Relaxed crystal structures

ZrBe2H2 (P6/mmm), relaxed in r2SCAN:
{"group": "P6/mmm", "cell": {"a": 3.728, "c": 3.463}, "sites": [["Zr", "1a", 0, 0, 0], ["Be", "2d", "1/3", "2/3", 0.5], ["H", "2c", "1/3", "2/3", 0]]}

ZrBe2H2 (P-3m1), relaxed in r2SCAN:
{"group": "P-3m1", "cell": {"a": 3.702, "c": 3.537}, "sites": [["Zr", "1a", 0, 0, 0], ["Be", "2d", "1/3", "2/3", 0.4919], ["H", "2d", "1/3", "2/3", 0.0624]]}

PdCu2H2 (P-3m1), relaxed in r2SCAN:
{"group": "P-3m1", "cell": {"a": 2.788, "c": 6.563}, "sites": [["Pd", "1a", 0, 0, 0], ["Cu", "2d", "1/3", "2/3", 0.3519], ["H", "2d", "1/3", "2/3", 0.8263]]}

PdCu2H2 (I4/mmm), relaxed in r2SCAN:
{"group": "I4/mmm", "cell": {"a": 2.888, "c": 10.638}, "sites": [["Pd", "2a", 0, 0, 0], ["Cu", "4e", 0, 0, 0.3313], ["H", "4e", 0, 0, 0.1642]]}

Li2RhH2 (I4/mmm), relaxed in r2SCAN:
{"group": "I4/mmm", "cell": {"a": 2.927, "c": 10.501}, "sites": [["Rh", "2a", 0, 0, 0], ["Li", "4e", 0, 0, 0.3512], ["H", "4e", 0, 0, 0.161]]}

Pd2ZnH2 (I4/mmm), relaxed in r2SCAN:
{"group": "I4/mmm", "cell": {"a": 2.817, "c": 12.329}, "sites": [["Zn", "2a", 0, 0, 0], ["Pd", "4e", 0, 0, 0.3505], ["H", "4e", 0, 0, 0.1696]]}
